Relaxed structures: LaGaO3/LaAl0.75Y0.25O3 on LaGaO3(001)

Each layer is strained to the substrate's lattice, and an alloy is one ordered cell. In a superlattice, the layers' middles were held while the interfaces relaxed.

Bulk LaAl0.75Y0.25O3, strained in its (001) plane, started from a⁻a⁻c⁺ tilts (LaAl0.75Y0.25O3), relaxed in r2SCAN:
{"group": "P-1", "cell": {"a": 5.509, "b": 5.509, "c": 7.898, "alpha": 90.09, "beta": 90.53, "gamma": 90.0}, "sites": [["Al", "1a", 0, 0, 0], ["Al", "1b", 0, 0, 0.5], ["Al", "1e", 0.5, 0.5, 0], ["La", "2i", 0.0076, 0.5011, 0.2367], ["La", "2i", 0.4845, 0.0013, 0.7617], ["O", "2i", 0.0119, 0.9375, 0.7585], ["O", "2i", 0.1728, 0.2856, 0.5328], ["O", "2i", 0.246, 0.7482, 0.0323], ["O", "2i", 0.251, 0.2457, 0.973], ["O", "2i", 0.2884, 0.8301, 0.469], ["O", "2i", 0.4965, 0.5577, 0.7723], ["Y", "1h", 0.5, 0.5, 0.5]]}

Bulk LaAl0.75Y0.25O3, strained in its (001) plane, started from a⁻a⁻c⁻ tilts (LaAl0.75Y0.25O3), relaxed in r2SCAN:
{"group": "P-1", "cell": {"a": 5.509, "b": 5.509, "c": 7.898, "alpha": 90.09, "beta": 90.53, "gamma": 90.0}, "sites": [["Al", "1a", 0, 0, 0], ["Al", "1b", 0, 0, 0.5], ["Al", "1e", 0.5, 0.5, 0], ["La", "2i", 0.0074, 0.5012, 0.2369], ["La", "2i", 0.4846, 0.0011, 0.7618], ["O", "2i", 0.0126, 0.9375, 0.7585], ["O", "2i", 0.1727, 0.2856, 0.5324], ["O", "2i", 0.2458, 0.7481, 0.0326], ["O", "2i", 0.2512, 0.2456, 0.9734], ["O", "2i", 0.2884, 0.8301, 0.4687], ["O", "2i", 0.4956, 0.5576, 0.7723], ["Y", "1h", 0.5, 0.5, 0.5]]}

A superlattice of the two layers (8 Al, 13 Ga, 24 La, 72 O and 3 Y atoms), relaxed in r2SCAN:
120
Lattice="5.509 0 0 0 5.509 0 -0.0328 0.2003 47.0304" pbc="T T T"
O 4.126 1.309 0.217
O 4.227 4.119 0.233
O 2.405 2.798 1.806
La 2.782 5.451 1.846
O 0.385 0.088 1.888
La 5.493 2.655 1.874
O 3.953 0.996 3.646
O 4.566 3.961 3.682
Al 0.004 0.032 3.946
Y 2.753 2.785 3.948
O 0.942 1.616 4.208
O 1.563 4.583 4.231
La 2.737 0.096 6.031
La 0.003 2.897 6.014
O 5.146 5.498 5.988
O 3.07 2.827 6.099
O 1.376 1.426 7.643
O 1.342 4.197 7.684
Al 5.497 0.073 7.898
Al 2.743 2.827 7.898
O 4.143 1.458 8.112
O 4.11 4.229 8.153
O 2.422 2.825 9.697
La 2.746 0.048 9.768
O 0.33 0.156 9.805
La 5.487 2.76 9.78
O 3.918 1.059 11.588
O 4.556 4.027 11.602
Al 5.491 0.109 11.847
Y 2.737 2.864 11.847
O 0.918 1.7 12.092
O 1.555 4.669 12.106
O 5.144 0.063 13.888
La 2.728 0.171 13.926
La 5.495 2.968 13.914
O 3.051 2.903 13.997
O 1.357 1.505 15.528
O 1.338 4.278 15.566
Al 5.491 0.144 15.784
Al 2.726 2.902 15.786
O 4.124 1.521 16.002
O 4.109 4.294 16.041
La 2.744 0.121 17.64
O 2.395 2.906 17.575
O 0.338 0.232 17.687
La 5.47 2.827 17.658
O 3.925 1.168 19.406
O 4.521 4.128 19.43
Al 5.471 0.195 19.695
Y 2.725 2.954 19.717
O 0.923 1.763 19.991
O 1.51 4.727 20.023
O 5.055 0.115 21.723
La 2.675 0.322 21.799
La -0.01 3.117 21.771
O 3.098 2.899 21.856
O 1.193 1.711 23.414
O 1.453 4.466 23.42
Ga 5.452 0.209 23.692
Ga 2.714 2.954 23.747
O 3.961 1.443 24.026
O 4.211 4.215 24.023
O 0.348 0.253 25.649
La 5.435 2.842 25.652
O 2.327 3 25.656
La 2.741 5.599 25.664
O 3.974 1.457 27.304
O 4.213 4.209 27.302
Ga 5.474 0.201 27.583
Ga 2.717 2.956 27.593
O 1.222 1.702 27.875
O 1.462 4.456 27.874
O 5.094 0.153 29.52
La 2.692 0.314 29.522
O 3.101 2.908 29.524
La -0.006 3.069 29.521
O 1.211 1.714 31.167
O 1.478 4.469 31.167
Ga 5.476 0.2 31.454
Ga 2.722 2.955 31.454
O 3.966 1.441 31.742
O 4.232 4.196 31.742
O 0.346 0.249 33.401
La 5.445 2.837 33.401
O 2.343 3.004 33.401
La 2.752 5.592 33.401
O 3.966 1.441 35.061
O 4.232 4.196 35.061
Ga 5.476 0.2 35.348
Ga 2.722 2.955 35.348
O 1.211 1.714 35.636
O 1.478 4.469 35.636
La 2.691 0.318 37.295
O 3.101 2.906 37.295
La -0.002 3.073 37.295
O 5.097 5.66 37.295
O 1.208 1.716 38.955
O 1.482 4.471 38.957
Ga 5.476 0.199 39.245
Ga 2.723 2.953 39.24
O 3.962 1.436 39.529
O 4.236 4.19 39.53
O 0.343 0.25 41.191
La 5.446 2.833 41.192
O 2.346 2.999 41.186
La 2.75 5.59 41.189
O 3.965 1.436 42.86
O 4.231 4.194 42.855
Ga 2.719 2.948 43.124
Ga 5.476 0.194 43.153
O 1.216 1.707 43.417
O 1.474 4.46 43.413
La 2.705 0.28 45.071
O 3.094 2.934 45.064
La 0 3.039 45.083
O 5.116 5.674 45.106
O 1.28 1.601 46.708
O 1.369 4.423 46.719
Al -0.017 0.207 47.006
Ga 2.727 2.968 46.958
